Relaxed point defects in Sr2Si5N8 (Cc)

Each is one defect in a periodic cell, named by the atoms that it adds and removes. Nearby atoms may have rearranged, and its site needn't be the most stable one. Unless it was free, the lattice is the bulk crystal's, which may come from another functional.

One interstitial Si atom (N48Si31Sr12, charge +3, atomic moments summing to 0.5 μB), loosely relaxed in r2SCAN:
91
Lattice="-3.7224 0 9.0213 -7.2899 -8.5483 0.0351 7.2899 -8.5483 -0.0351" pbc="T T T"
N 1.793 -11.604 0.078
Si -3.753 -8.525 0.534
Si 3.536 -5.652 0.525
Si 3.46 -11.401 0.584
Si 0.444 -12.397 0.944
Si -2.59 -11.42 1.045
Si 4.617 -8.573 1.062
Si -2.609 -5.702 1.105
N 3.57 -9.91 1.439
N -3.422 -9.971 1.532
N -3.576 -7.099 1.517
N 3.794 -7.079 1.521
N -3.539 -12.766 1.575
N -3.462 -4.241 1.559
N -0.91 -11.478 1.706
Sr -6.36 -9.972 1.875
N 6.049 -8.682 1.929
Sr 0.979 -7.042 1.868
N -1.15 -5.732 1.921
N 0.919 -9.505 2.402
N -6.365 -6.944 2.381
N 0.909 -3.898 2.376
Si -4.764 -12.631 2.844
Si 2.539 -9.75 2.831
Si -4.718 -6.995 2.798
Si -0.368 -10.365 3.092
Si -7.792 -7.659 3.128
Si -0.475 -4.672 3.113
Si -3.379 -9.788 3.274
Si 3.967 -6.896 3.253
Si -3.388 -4.065 3.287
N -1.773 -9.613 3.746
N 2.894 -5.574 3.747
N -1.697 -15.099 3.764
Sr 0.51 -13.651 3.838
N 2.876 -11.255 3.766
N -4.404 -8.461 3.779
N -1.802 -3.825 3.843
N -4.203 -11.268 3.886
N 3.178 -8.411 3.852
N -4.217 -5.598 3.861
Sr -1.877 -7.079 4.335
N 0.154 -5.699 4.343
Sr -2.134 -12.64 4.441
N 0.149 -11.331 4.403
N -7.177 -8.575 4.428
Sr -1.928 -1.429 4.446
Si -5.628 -8.548 5.046
Si 1.674 -5.72 5.006
Si 1.714 -11.312 5.062
Si -4.528 -11.321 5.626
Si 2.826 -8.474 5.597
Si -4.422 -5.651 5.632
N -5.417 -7.068 6.022
N 1.832 -7.117 6.026
N -5.491 -4.275 6.027
N -5.337 -12.827 6.06
N -5.47 -9.955 6.072
N 1.894 -9.916 6.054
Sr -0.875 -9.915 6.27
Sr -0.919 -4.288 6.329
N 4.262 -8.506 6.447
N -2.972 -5.639 6.408
N -3.049 -11.312 6.483
Sr -8.228 -7.215 6.495
N -1.011 -13.186 6.868
N -8.28 -10.36 6.946
N -0.96 -7.491 6.906
Si -6.662 -10.11 7.34
Si 0.672 -7.28 7.327
Si -6.654 -4.411 7.359
Si -2.352 -12.409 7.583
Si -2.308 -6.669 7.628
Si -2.369 -1.045 7.658
Si -5.346 -12.981 7.773
Si 2.005 -10.126 7.796
Si -5.269 -7.236 7.777
N 0.79 -11.407 8.19
N -6.314 -8.596 8.245
N 0.98 -5.766 8.242
N -6.032 -11.461 8.349
N -3.683 -7.469 8.318
N -3.741 -13.177 8.437
N 1.262 -8.605 8.364
N -6.065 -5.744 8.368
N -3.709 -1.912 8.358
Sr -3.788 -9.795 8.695
N -9.02 -8.581 8.931
N -1.703 -5.642 8.867
Sr -3.763 -4.333 8.925
Sr -3.767 -15.737 8.968

N in place of one Sr atom (N49Si30Sr11, charge +1), loosely relaxed in r2SCAN:
90
Lattice="-3.7224 0 9.0213 -7.2899 -8.5483 0.0351 7.2899 -8.5483 -0.0351" pbc="T T T"
N -5.382 -8.296 0.125
Si 3.483 -11.364 0.519
Si 3.494 -5.665 0.5
Si -3.642 -8.514 0.668
N -6.33 -7.617 0.762
Si 4.631 -8.575 1.045
Si -2.628 -11.447 1.104
Si -2.584 -5.663 1.107
N -3.643 -12.782 1.541
N 3.608 -9.93 1.48
N 3.757 -7.1 1.498
N -3.557 -9.964 1.575
N -3.464 -7.105 1.605
N -3.563 -4.271 1.557
Sr 0.832 -12.961 1.69
N -1.172 -11.423 1.934
Sr 0.941 -7.077 1.873
N -1.129 -5.659 1.899
Sr -6.449 -10.051 1.987
N 6 -8.749 2.004
N -6.184 -7.135 2.026
N 0.882 -9.559 2.42
N 0.89 -3.884 2.43
Si 2.515 -9.781 2.818
Si -4.771 -12.649 2.868
Si -4.563 -7.027 2.897
Si -0.623 -16.166 3.056
Si -0.455 -10.386 3.134
Si -0.49 -4.661 3.144
Si 3.898 -6.912 3.226
Si -3.362 -9.819 3.344
Si -3.421 -4.061 3.288
N -1.766 -15.112 3.738
N 2.835 -5.606 3.743
N 2.839 -11.288 3.751
N -1.786 -9.515 3.839
N -4.397 -8.471 3.842
N 3.141 -8.431 3.84
N -4.2 -11.289 3.895
N -4.282 -5.616 3.861
N -1.839 -3.815 3.853
N -7.108 -8.446 4.31
Sr -1.94 -12.712 4.415
N 0.13 -11.409 4.376
N 0.111 -5.687 4.371
Sr -1.944 -1.397 4.439
Sr -1.851 -7.098 4.488
Si 1.657 -11.408 5.039
Si 1.64 -5.726 5.034
Si -5.637 -8.548 5.095
Si -4.534 -11.375 5.646
Si 2.785 -8.496 5.588
Si -4.519 -5.679 5.64
N 1.771 -7.163 5.992
N -5.406 -12.84 6.071
N -5.579 -10.005 6.051
N 1.925 -9.981 6.053
N -5.432 -7.129 6.096
N -5.469 -4.294 6.067
N 4.289 -8.51 6.348
Sr -0.907 -10.002 6.428
Sr -8.27 -7.051 6.374
N -3.039 -5.703 6.419
Sr -0.91 -4.297 6.446
N -3.064 -11.34 6.452
N -0.967 -13.16 6.882
N -0.965 -7.505 6.934
N -8.311 -10.234 7.193
Si -6.645 -10.137 7.439
Si 0.691 -7.292 7.359
Si -6.633 -4.419 7.365
Si -2.372 -12.431 7.626
Si -2.347 -6.736 7.644
Si -2.477 -0.927 7.649
Si -5.215 -13.079 7.814
Si 2.027 -10.114 7.807
Si -5.25 -7.284 7.831
N 0.911 -5.751 8.215
N -3.647 -13.332 8.332
N 0.971 -11.474 8.263
N -6.358 -8.595 8.317
N -6.028 -11.496 8.393
N 1.21 -8.657 8.355
N -3.68 -7.608 8.353
N -6.05 -5.777 8.393
N -3.677 -1.831 8.425
N -1.76 -11.422 8.877
Sr -3.758 -10.031 8.931
N -1.771 -5.681 8.875
Sr -3.775 -4.296 8.887

N in place of one Sr atom (N49Si30Sr11, charge -1), loosely relaxed in r2SCAN:
90
Lattice="-3.7224 0 9.0213 -7.2899 -8.5483 0.0351 7.2899 -8.5483 -0.0351" pbc="T T T"
Si 3.553 -11.357 0.542
Si 3.521 -5.673 0.533
Si -3.737 -8.515 0.572
Si -2.617 -11.415 1.124
Si 4.703 -8.563 1.063
Si -2.592 -5.71 1.126
N -3.601 -12.79 1.546
N 3.72 -9.93 1.545
N 3.76 -7.124 1.521
N -3.502 -9.956 1.591
N -3.58 -7.08 1.553
N -3.495 -4.25 1.573
N 6.212 -8.554 1.779
Sr 0.951 -12.77 1.928
N -1.145 -11.392 1.907
Sr 0.937 -7.092 1.874
Sr -6.284 -9.952 1.961
N -1.141 -5.691 1.969
N 0.944 -3.887 2.425
N 0.898 -9.597 2.46
N -6.345 -6.708 2.466
Si 2.533 -9.817 2.825
Si -4.707 -12.642 2.886
Si -4.713 -6.94 2.88
Si -7.698 -7.582 3.129
Si -0.492 -10.413 3.154
Si -0.446 -4.64 3.153
Si -3.337 -9.781 3.332
Si 3.908 -6.96 3.268
Si -3.342 -4.066 3.313
N 2.837 -11.324 3.75
N 2.856 -5.624 3.743
N -1.781 -15.343 3.754
N 3.102 -8.463 3.845
N -4.389 -8.443 3.801
N -1.761 -3.735 3.846
N -4.112 -11.307 3.916
N -1.757 -9.474 3.863
N -4.12 -5.586 3.897
N -7.065 -8.712 4.236
N 0.098 -11.489 4.364
Sr -1.894 -7.062 4.431
N 0.143 -5.667 4.398
Sr -1.859 -1.294 4.422
Sr -1.812 -13.127 4.769
Si 1.632 -11.47 5.022
Si 1.678 -5.71 5.046
Si -5.635 -8.57 5.064
Si 2.661 -8.516 5.515
Si -4.479 -5.686 5.635
Si -4.446 -11.371 5.65
N 1.874 -9.995 5.999
N 1.75 -7.168 6.014
N -2.665 -15.754 6.069
N -5.334 -12.85 6.096
N -5.452 -10.003 6.069
N -5.347 -7.151 6.059
N -5.478 -4.321 6.073
Sr -0.923 -10.043 6.396
N 4.246 -8.393 6.379
Sr -0.896 -4.301 6.411
N -3.016 -11.38 6.517
N -3.015 -5.657 6.464
N -8.233 -10.354 6.927
N -0.984 -7.522 6.945
N -0.946 -13.148 7.075
Si -6.6 -10.12 7.37
Si 0.643 -7.304 7.354
Si -6.614 -4.497 7.41
Si -2.318 -12.392 7.747
Si -9.503 -9.559 7.724
Si -2.354 -6.72 7.662
Si -5.23 -13.001 7.845
Si 2.051 -10.158 7.75
Si -5.268 -7.317 7.798
N -3.619 -1.854 8.199
N 1.034 -11.48 8.286
N -6.273 -8.661 8.328
N 1.266 -8.651 8.336
N 0.981 -5.792 8.256
N -3.667 -13.242 8.447
N -6.051 -11.496 8.391
N -3.669 -7.594 8.359
N -5.954 -5.784 8.428
Sr -3.658 -15.666 8.931
Sr -3.795 -10.01 8.936
N -1.731 -5.681 8.889
Sr -3.762 -4.293 8.919
N -1.722 -11.319 8.953
N -9.012 -8.6 9

N in place of one Sr atom (N49Si30Sr11, charge -3), loosely relaxed in r2SCAN:
90
Lattice="-3.7224 0 9.0213 -7.2899 -8.5483 0.0351 7.2899 -8.5483 -0.0351" pbc="T T T"
Si 3.55 -11.377 0.519
Si 3.462 -5.711 0.544
Si -3.82 -8.544 0.577
Si -2.675 -11.434 1.137
Si 4.724 -8.568 1.107
Si -2.649 -5.738 1.132
N 3.677 -9.943 1.498
N 3.795 -7.112 1.544
Sr 0.888 -13.051 1.611
N -3.675 -12.805 1.551
N -3.547 -9.964 1.606
N -3.64 -7.108 1.577
N -3.539 -4.272 1.578
Sr -6.415 -9.815 1.831
Sr 0.908 -7.161 1.908
N -1.179 -5.728 1.948
N -1.208 -11.456 1.951
N 6.053 -8.652 2.095
N 0.904 -9.631 2.357
N 0.867 -3.859 2.444
N -6.382 -6.768 2.672
Si 2.535 -9.818 2.804
Si -4.793 -12.643 2.886
Si -4.755 -6.974 2.941
Si -0.448 -10.428 3.101
Si -0.493 -4.68 3.151
Si -3.37 -9.804 3.341
Si -7.78 -7.556 3.288
Si 3.909 -6.95 3.291
Si -3.378 -4.089 3.316
N 2.804 -5.627 3.748
N 2.881 -11.296 3.757
N -1.761 -9.525 3.838
N 3.064 -8.451 3.835
N -1.827 -15.205 3.92
N -4.165 -11.323 3.914
N -4.411 -8.481 3.86
N -4.096 -5.624 3.919
N -1.799 -3.805 3.862
N 0.186 -11.436 4.325
Sr -1.857 -12.79 4.36
N 0.105 -5.732 4.371
Sr -1.919 -1.361 4.444
N -7.172 -8.636 4.483
Sr -1.902 -7.126 4.465
Si 1.692 -11.44 5.027
Si -5.654 -8.592 5.126
Si 1.632 -5.758 5.05
Si 2.771 -8.559 5.594
Si -4.435 -5.712 5.649
Si -4.473 -11.422 5.664
N 1.755 -7.205 6.005
N -5.428 -12.866 6.089
N -5.454 -10.038 6.126
N 1.86 -10.011 6.061
N -5.366 -7.143 6.095
N -5.303 -4.278 6.085
N 4.247 -8.66 6.333
N -2.982 -11.464 6.412
Sr -0.861 -10.084 6.365
Sr -0.962 -4.318 6.397
N -2.985 -5.768 6.486
N -0.712 -12.98 6.69
Sr -8.666 -6.895 6.896
N -8.298 -10.409 6.96
N -0.978 -7.62 6.981
Si -6.686 -10.151 7.382
Si 0.673 -7.353 7.377
Si -6.478 -4.417 7.359
Si -2.137 -12.493 7.543
Si -2.349 -6.825 7.696
Si -2.371 -1.03 7.653
Si -5.431 -13.018 7.843
Si 2.09 -10.158 7.812
Si -5.266 -7.36 7.825
N -2.892 -13.915 8.064
N 0.787 -5.782 8.176
N 1.092 -11.518 8.334
N -6.352 -8.653 8.311
N -6.174 -11.502 8.418
N 1.285 -8.675 8.394
N -3.692 -7.695 8.371
N -6.034 -5.814 8.41
N -3.633 -1.973 8.353
N -3.983 -13.031 8.615
N -1.649 -11.387 8.779
Sr -3.787 -10.207 8.853
N -9.048 -8.578 8.922
N -1.815 -5.798 8.972
Sr -3.766 -4.346 8.964

N in place of one Sr atom (N49Si30Sr11, charge -5), loosely relaxed in r2SCAN:
90
Lattice="-3.7224 0 9.0213 -7.2899 -8.5483 0.0351 7.2899 -8.5483 -0.0351" pbc="T T T"
N 1.917 -11.256 -0.001
Si 3.518 -11.33 0.534
Si 3.474 -5.68 0.527
Si -3.832 -8.554 0.552
Si 4.664 -8.566 1.04
Si -2.648 -11.438 1.103
Si -2.641 -5.699 1.216
N -3.71 -7.066 1.508
N 3.702 -7.133 1.5
N -3.641 -12.803 1.556
N -3.564 -10.005 1.564
N 3.649 -9.907 1.566
N -3.554 -4.225 1.612
Sr 0.898 -12.777 1.746
N 6.13 -8.641 1.804
N -1.16 -11.375 1.858
Sr -6.408 -9.978 1.862
Sr 0.859 -7.062 1.851
N -1.256 -5.775 2.17
N 0.845 -9.554 2.459
N 0.895 -3.939 2.474
N -6.441 -6.576 2.703
Si 2.483 -9.793 2.845
Si -4.736 -12.664 2.917
Si -4.787 -6.929 2.895
Si -0.501 -16.185 3.034
Si -0.528 -10.405 3.13
Si 3.83 -6.981 3.245
Si -0.506 -4.648 3.24
Si -3.394 -9.815 3.293
Si -3.372 -4.037 3.334
N -1.882 -15.409 3.743
N -4.477 -8.505 3.675
N 2.764 -5.672 3.732
N 2.797 -11.31 3.778
N -1.814 -9.476 3.813
N -4.154 -11.317 3.928
N 3.03 -8.46 3.874
N -4.069 -5.601 3.891
N -1.796 -3.683 3.874
N -7.109 -8.732 4.186
N 0.103 -11.418 4.349
Sr -1.952 -7.104 4.503
N 0.072 -5.651 4.506
Sr -1.911 -1.246 4.513
Sr -0.606 -13.725 4.711
Si -5.666 -8.611 5
Si 1.618 -11.47 5.073
Si 1.637 -5.738 5.067
Si 2.728 -8.58 5.612
Si -4.443 -5.708 5.618
Si -4.505 -11.348 5.657
N -4.994 -7.313 5.934
N -5.63 -10.062 6
N 1.757 -7.188 6.025
N -5.607 -4.431 6.003
N -5.297 -12.879 6.095
N 1.827 -10.029 6.061
Sr -0.91 -10.103 6.386
N 4.194 -8.648 6.386
N -3.022 -5.538 6.5
Sr -0.915 -4.304 6.498
N -3.199 -11.076 6.657
N -7.206 -6.614 6.868
N -1.116 -12.864 6.974
N -8.327 -10.424 7.016
N -1.038 -7.509 6.974
Si -6.86 -4.987 7.319
Si -6.696 -10.155 7.372
Si 0.625 -7.314 7.37
Sr -2.259 -15.199 7.524
Si -5.654 -7.229 7.642
Si -2.447 -12.172 7.728
Si -2.463 -6.702 7.687
Si -2.405 -1.058 7.676
Si -5.247 -13.036 7.845
Si 1.99 -10.187 7.833
N 0.902 -5.765 8.229
N 0.959 -11.426 8.34
N 1.187 -8.654 8.335
N -3.698 -1.979 8.326
N -3.665 -13.238 8.388
N -6.088 -11.539 8.378
N -6.311 -8.748 8.367
N -3.849 -7.448 8.377
N -5.892 -5.653 8.622
Sr -3.89 -9.835 8.903
N -1.785 -5.68 8.916
Sr -3.872 -4.329 8.93
N -9.113 -8.622 8.989

N in place of one Sr atom (N49Si30Sr11, charge -2, atomic moments summing to 0.7 μB), loosely relaxed in r2SCAN:
90
Lattice="-3.7224 0 9.0213 -7.2899 -8.5483 0.0351 7.2899 -8.5483 -0.0351" pbc="T T T"
Si 3.564 -11.391 0.539
Si -3.822 -8.528 0.566
Si 3.445 -5.711 0.555
Si -2.681 -11.429 1.138
Si 4.719 -8.565 1.11
Si -2.634 -5.742 1.143
N 3.671 -9.943 1.494
N 3.789 -7.111 1.548
N -3.682 -12.798 1.553
N -3.556 -9.961 1.597
N -3.631 -7.107 1.583
N -3.525 -4.278 1.591
Sr 0.904 -12.964 1.738
Sr -6.415 -9.796 1.797
N -1.205 -11.46 1.941
Sr 0.911 -7.159 1.918
N -1.167 -5.728 1.959
N 6.048 -8.648 2.104
N 0.9 -9.642 2.355
N 0.863 -3.837 2.458
N -6.39 -6.751 2.643
Si 2.534 -9.815 2.806
Si -4.799 -12.635 2.894
Si -4.762 -6.968 2.931
Si -0.457 -10.424 3.104
Si -0.496 -16.084 3.244
Si -0.49 -4.674 3.161
Si -3.384 -9.8 3.337
Si 3.9 -6.944 3.29
Si -3.374 -4.093 3.327
N 2.873 -11.3 3.753
N -1.773 -9.532 3.841
N -4.433 -8.48 3.849
N 3.057 -8.447 3.832
N 2.801 -5.62 3.754
N -1.832 -15.181 3.908
N -4.155 -11.323 3.929
N -4.111 -5.621 3.919
N -1.801 -3.811 3.878
N 0.184 -11.449 4.317
Sr -1.882 -12.774 4.356
N 0.106 -5.723 4.383
Sr -1.913 -1.37 4.421
N -7.2 -8.566 4.531
Sr -1.905 -7.112 4.457
Si 1.692 -11.439 5.032
Si -5.658 -8.583 5.127
Si 1.632 -5.763 5.056
Si 2.775 -8.555 5.592
Si -4.474 -11.422 5.674
Si -4.438 -5.712 5.653
N 1.757 -7.206 6.015
N -5.422 -12.869 6.104
N -5.453 -10.035 6.119
N 1.857 -10.007 6.06
N -5.372 -7.139 6.105
N -5.308 -4.277 6.089
Sr -0.86 -10.07 6.349
N 4.263 -8.662 6.308
Sr -0.988 -4.311 6.387
N -2.995 -11.485 6.465
N -2.989 -5.772 6.484
N -0.715 -13.035 6.699
Sr -8.491 -7.009 6.682
N -8.286 -10.401 6.98
N -0.982 -7.623 6.982
Si -6.672 -10.153 7.385
Si 0.667 -7.363 7.379
Si -6.47 -4.429 7.368
Si -2.088 -12.495 7.552
Si -2.371 -1.009 7.649
Si -2.35 -6.822 7.698
Si -5.476 -13.043 7.835
Si 2.086 -10.154 7.811
Si -5.252 -7.361 7.834
N -2.991 -13.927 7.933
N 0.775 -5.793 8.194
N 1.075 -11.515 8.326
N -6.339 -8.656 8.313
N -6.132 -11.511 8.418
N 1.283 -8.675 8.398
N -3.681 -7.705 8.374
N -6.018 -5.815 8.42
N -3.633 -1.955 8.352
N -3.962 -13.155 8.581
N -1.661 -11.461 8.835
Sr -3.769 -10.181 8.867
N -9.045 -8.528 8.896
N -1.825 -5.794 8.975
Sr -3.758 -4.331 8.978

N in place of one Sr atom (N49Si30Sr11, charge -4, atomic moments summing to 0.7 μB), loosely relaxed in r2SCAN:
90
Lattice="-3.7224 0 9.0213 -7.2899 -8.5483 0.0351 7.2899 -8.5483 -0.0351" pbc="T T T"
Si 3.496 -11.347 0.522
Si 3.473 -5.69 0.529
Si -3.85 -8.563 0.57
Si 4.674 -8.571 1.037
Si -2.653 -11.441 1.107
Si -2.651 -5.706 1.24
N 3.669 -9.926 1.543
N -3.729 -7.066 1.514
N 3.712 -7.138 1.505
N -3.652 -12.804 1.55
N -3.57 -10.002 1.574
N -3.547 -4.222 1.606
Sr 0.882 -12.791 1.741
N 6.139 -8.629 1.8
N -1.162 -11.377 1.852
Sr -6.412 -9.983 1.875
Sr 0.875 -7.068 1.886
N -1.258 -5.782 2.176
N 0.854 -9.559 2.442
N 0.892 -3.945 2.468
N -6.444 -6.571 2.733
Si 2.493 -9.793 2.824
Si -4.739 -12.666 2.918
Si -4.794 -6.923 2.912
Si -0.507 -16.178 3.042
Si -0.525 -10.405 3.117
Si -0.501 -4.651 3.246
Si -3.392 -9.814 3.304
Si 3.844 -6.977 3.251
Si -3.367 -4.028 3.33
N -4.454 -8.486 3.72
N 2.768 -5.673 3.733
N -1.873 -15.399 3.77
N 2.808 -11.299 3.76
N -1.807 -9.478 3.811
N -4.166 -11.312 3.929
N 3.037 -8.461 3.864
N -4.078 -5.586 3.886
N -1.793 -3.686 3.874
N -7.118 -8.75 4.181
N 0.105 -11.422 4.337
Sr -1.941 -7.1 4.486
N 0.076 -5.653 4.51
Sr -1.923 -1.252 4.516
Sr -0.605 -13.706 4.729
Si 1.627 -11.437 5.039
Si -5.683 -8.62 4.997
Si 1.64 -5.737 5.069
Si 2.731 -8.573 5.605
Si -4.446 -5.681 5.607
Si -4.508 -11.351 5.658
N -5.139 -7.247 5.934
N -5.613 -10.043 6.022
N 1.826 -10.02 6.044
N 1.761 -7.188 6.029
N -5.558 -4.371 6.001
N -5.307 -12.874 6.097
Sr -0.928 -10.092 6.352
N 4.191 -8.65 6.395
N -3.019 -5.579 6.476
Sr -0.918 -4.309 6.498
N -3.184 -11.105 6.645
N -7.099 -6.524 6.813
N -1.108 -12.943 7.022
N -8.331 -10.422 7.024
N -1.039 -7.528 6.971
Si -6.699 -10.151 7.381
Si 0.625 -7.332 7.367
Si -6.741 -4.74 7.367
Sr -2.274 -15.207 7.536
Si -2.447 -12.199 7.726
Si -5.59 -7.213 7.702
Si -2.453 -6.713 7.675
Si -2.42 -1.074 7.683
Si -5.255 -13.043 7.845
Si 1.981 -10.218 7.799
N 0.898 -5.779 8.228
N 0.918 -11.515 8.255
N 1.167 -8.704 8.326
N -3.856 -7.455 8.35
N -3.719 -2.011 8.325
N -3.667 -13.263 8.376
N -6.088 -11.534 8.38
N -6.341 -8.714 8.363
N -5.928 -5.665 8.632
Sr -3.898 -9.848 8.902
N -1.79 -5.705 8.918
N -1.819 -11.262 9.011
N -9.128 -8.625 8.991
Sr -3.846 -4.358 8.983

N in place of one Si atom (N49Si29Sr12, charge +1), loosely relaxed in r2SCAN:
90
Lattice="-3.7224 0 9.0213 -7.2899 -8.5483 0.0351 7.2899 -8.5483 -0.0351" pbc="T T T"
Sr -0.006 -15.648 0.068
Si 3.518 -11.384 0.531
Si 3.505 -5.642 0.525
Si -3.715 -8.516 0.564
Si -2.618 -11.414 1.117
Si -2.574 -5.714 1.102
Si 4.588 -8.556 1.155
N 3.668 -9.944 1.542
N -3.61 -12.784 1.55
N -3.518 -9.961 1.556
N -3.435 -7.137 1.582
N 3.78 -7.077 1.561
N -3.507 -4.261 1.57
Sr 0.981 -12.813 1.916
Sr 0.887 -7.111 1.851
N -1.093 -5.632 1.877
N -1.176 -11.437 1.974
Sr -6.315 -9.795 1.954
N -6.242 -6.666 2.221
N 5.987 -8.631 2.289
N 0.892 -9.593 2.418
N 0.934 -3.813 2.458
Si -4.731 -6.904 2.772
Si -4.732 -12.607 2.876
Si 2.505 -9.823 2.856
Si -0.432 -4.649 3.13
Si -0.486 -10.37 3.151
Si -3.371 -9.766 3.301
Si 3.803 -6.988 3.284
Si -3.361 -4.102 3.315
N -1.024 -16.478 3.443
N -4.516 -8.472 3.73
N 2.86 -11.307 3.784
N -1.793 -9.459 3.841
N 2.924 -5.596 3.798
N -1.804 -15.496 3.919
N -4.112 -11.296 3.888
N 3.086 -8.468 3.884
N -4.131 -5.599 3.89
N -1.777 -3.84 3.876
N -7.351 -8.455 4.26
N 0.181 -5.743 4.318
Sr -1.859 -12.816 4.413
N 0.127 -11.38 4.403
Sr -1.911 -7.04 4.377
Sr -2 -1.523 4.583
Si -5.711 -8.503 4.975
Si 1.656 -11.412 5.07
Si 1.674 -5.724 5.056
Si -4.522 -11.342 5.602
Si 2.797 -8.521 5.649
Si -4.488 -5.678 5.607
N -5.644 -9.995 5.906
N -5.449 -7.133 6.026
N -5.404 -12.821 6.069
N 1.903 -9.976 6.103
N 1.828 -7.145 6.069
N -5.457 -4.298 6.071
Sr -0.945 -9.988 6.378
N 4.278 -8.541 6.426
N -3.033 -5.725 6.449
Sr -0.891 -4.373 6.408
N -3.078 -11.324 6.465
Sr -8.213 -7.122 6.627
N -0.962 -13.167 6.902
N -8.293 -10.404 6.997
N -0.923 -7.518 6.967
Si -6.65 -10.16 7.352
Si 0.701 -7.285 7.398
Si -6.61 -4.436 7.373
Si -2.346 -12.389 7.64
Si -2.335 -6.752 7.653
Si -2.338 -1 7.7
Si -5.219 -13.001 7.811
Si 2.064 -10.152 7.846
Si -5.232 -7.333 7.779
N -6.302 -8.653 8.247
N -3.64 -13.297 8.332
N 0.996 -11.482 8.28
N -3.658 -7.644 8.326
N 0.987 -5.762 8.284
N -6.007 -11.482 8.385
N -6.028 -5.809 8.367
N 1.338 -8.611 8.496
N -3.652 -1.841 8.456
N -1.719 -11.364 8.868
N -8.966 -8.479 8.897
N -1.746 -5.715 8.899
Sr -3.742 -4.291 8.919
Sr -3.776 -10.047 8.96

N in place of one Si atom (N49Si29Sr12, charge -1), loosely relaxed in r2SCAN:
90
Lattice="-3.7224 0 9.0213 -7.2899 -8.5483 0.0351 7.2899 -8.5483 -0.0351" pbc="T T T"
Si 3.518 -11.377 0.581
Si 3.486 -5.712 0.558
Si 4.66 -8.584 1.11
Si -2.655 -11.447 1.196
Si -2.594 -5.725 1.194
N 3.747 -7.147 1.548
N -3.598 -12.878 1.605
N 3.671 -9.94 1.552
N -3.5 -4.228 1.62
N -3.616 -10.155 1.65
N -3.427 -7.021 1.817
Sr 0.975 -12.861 1.941
Sr -6.134 -9.848 1.874
N 6.135 -8.6 1.904
Sr 0.924 -7.107 1.918
N -1.055 -5.608 1.883
N -1.131 -11.474 1.96
N 0.9 -9.589 2.448
N -6.345 -6.836 2.386
N 0.92 -3.788 2.492
Si -4.739 -12.612 2.915
Si 2.528 -9.793 2.861
Si -4.698 -6.974 2.878
Si -0.447 -16.097 3.111
Si -0.474 -10.4 3.152
Si -0.442 -4.647 3.156
Si -3.376 -9.807 3.283
Si 3.924 -6.918 3.274
Si -3.395 -4.097 3.358
N -1.76 -15.155 3.784
N 2.859 -11.286 3.8
N 2.857 -5.616 3.79
N -1.785 -9.533 3.874
N -4.439 -8.481 3.859
N 3.132 -8.439 3.868
N -1.804 -3.864 3.915
N -4.152 -11.325 3.993
N -4.274 -5.547 3.951
Sr -1.97 -7.073 4.291
Sr -1.876 -1.426 4.322
Sr -1.951 -12.72 4.416
N 0.144 -11.432 4.394
N -7.171 -8.557 4.421
N 0.15 -5.743 4.362
Si 1.662 -11.428 5.076
Si -5.645 -8.588 5.109
Si 1.666 -5.739 5.062
Si 2.803 -8.536 5.597
Si -4.506 -11.382 5.696
Si -4.528 -5.675 5.668
N -5.405 -12.859 6.123
N -5.513 -10.012 6.139
N 1.906 -9.985 6.076
N 1.819 -7.174 6.065
N -5.46 -7.117 6.095
N -5.465 -4.279 6.138
Sr -8.241 -7.052 6.246
Sr -0.95 -10.018 6.38
N 4.309 -8.568 6.357
Sr -0.93 -4.438 6.383
N -3.058 -11.374 6.547
N -3.06 -5.742 6.476
N -0.956 -13.174 6.95
N -8.299 -10.529 6.914
N -0.988 -7.544 6.957
Si -6.704 -10.243 7.408
Si 0.646 -7.323 7.366
Si -6.615 -4.441 7.44
Si -2.326 -1.124 7.532
Si -2.342 -12.438 7.704
Si -2.394 -6.788 7.677
Si 2.044 -10.149 7.818
Si -5.312 -7.286 7.832
Si -5.253 -13.04 7.862
N -6.603 -8.58 8.148
N 0.986 -11.466 8.309
N 0.95 -5.812 8.283
N -3.661 -13.352 8.384
N -6.042 -11.524 8.447
N 1.259 -8.65 8.392
N -3.744 -7.678 8.364
N -5.999 -5.765 8.448
N -3.636 -1.816 8.399
N -7.725 -7.921 8.648
N -8.88 -8.507 8.699
Sr -3.767 -15.764 8.917
N -1.776 -5.758 8.92
N -1.742 -11.419 8.951
Sr -3.804 -10.087 8.984
Sr -3.748 -4.294 8.963
